Relaxed crystal structures

CsMn3O6 (C2/m), relaxed in r2SCAN+U+rVV10:
{"group": "C2/m", "cell": {"a": 4.944, "b": 8.787, "c": 7.206, "beta": 103.27}, "sites": [["Cs", "2a", 0, 0, 0], ["Mn", "2d", 0, 0.5, 0.5], ["Mn", "4h", 0, 0.1687, 0.5], ["O", "4i", 0.2106, 0, 0.6358], ["O", "8j", 0.224, 0.322, 0.6434]]}

KMnO2 (C2/m), relaxed in r2SCAN+U+rVV10:
{"group": "C2/m", "cell": {"a": 5.961, "b": 2.902, "c": 6.371, "beta": 111.63}, "sites": [["Mn", "2a", 0, 0, 0], ["K", "2d", 0, 0.5, 0.5], ["O", "4i", 0.3098, 0, 0.8197]]}

KMnO2 (Pmmn), relaxed in r2SCAN+U+rVV10:
{"group": "Pmmn", "origin": 2, "cell": {"a": 2.892, "b": 5.125, "c": 6.996}, "sites": [["Mn", "2a", 0.25, 0.25, 0.611], ["K", "2a", 0.25, 0.25, 0.1216], ["O", "2b", 0.25, 0.75, 0.571], ["O", "2b", 0.25, 0.75, 0.2061]]}

KMnO2 (Pmn21), relaxed in r2SCAN+U+rVV10:
{"group": "Pmn2_1", "cell": {"a": 2.884, "b": 6.93, "c": 5.255}, "sites": [["K", "2a", 0, 0.1285, 0], ["Mn", "2a", 0, 0.6159, 0.0002], ["O", "2a", 0, 0.1986, 0.5034], ["O", "2a", 0, 0.5604, 0.421]]}

KMnO2 (Pmc21), relaxed in r2SCAN+U+rVV10:
{"group": "Pmc2_1", "cell": {"a": 2.895, "b": 6.958, "c": 10.329}, "sites": [["Mn", "2a", 0, 0.7731, 0], ["Mn", "2b", 0.5, 0.0071, 0.2661], ["K", "2a", 0, 0.2626, 0.0098], ["K", "2b", 0.5, 0.5098, 0.2562], ["O", "2b", 0.5, 0.9567, 0.9905], ["O", "2b", 0.5, 0.5895, 0.0066], ["O", "2a", 0, 0.8251, 0.2549], ["O", "2a", 0, 0.1917, 0.2623]]}

KMnO2 (Pmc21), relaxed in r2SCAN:
{"group": "Pmc2_1", "cell": {"a": 2.883, "b": 6.906, "c": 11.265}, "sites": [["Mn", "2a", 0, 0.7262, 0], ["Mn", "2b", 0.5, 0.0365, 0.3124], ["K", "2a", 0, 0.2204, 0.0468], ["K", "2b", 0.5, 0.5493, 0.2706], ["O", "2b", 0.5, 0.9096, 1.0031], ["O", "2b", 0.5, 0.5463, 0.0173], ["O", "2a", 0, 0.8574, 0.3099], ["O", "2a", 0, 0.2236, 0.2965]]}

YMnO3 (Pnma), relaxed in r2SCAN+U+rVV10:
{"group": "Pnma", "cell": {"a": 5.809, "b": 7.376, "c": 5.26}, "sites": [["Y", "4c", 0.0828, 0.25, 0.9818], ["Mn", "4b", 0, 0, 0.5], ["O", "4c", 0.4609, 0.25, 0.1142], ["O", "8d", 0.3257, 0.0543, 0.7012]]}

KMnO2 (C2/m), relaxed in r2SCAN+U+rVV10:
{"group": "C2/m", "cell": {"a": 15.84, "b": 2.897, "c": 6.956, "beta": 99.46}, "sites": [["Mn", "2a", 0, 0, 0], ["Mn", "4i", 0.6542, 0, 0.8418], ["K", "2c", 0, 0, 0.5], ["K", "4i", 0.6687, 0, 0.3332], ["O", "4i", 0.1534, 0, 0.0234], ["O", "4i", 0.1636, 0, 0.6619], ["O", "4i", 0.5041, 0, 0.8163]]}

CaMn2O4 (P21/m), relaxed in r2SCAN+U+rVV10:
{"group": "P2_1/m", "cell": {"a": 3.129, "b": 9.657, "c": 5.052, "beta": 100.56}, "sites": [["Ca", "2e", 0.5611, 0.25, 0.7062], ["Mn", "4f", 0.8632, 0.0673, 0.2292], ["O", "2d", 0.5, 0, 0.5], ["O", "2e", 0.9291, 0.25, 0.3676], ["O", "4f", 0.8222, 0.8924, 0.0554]]}
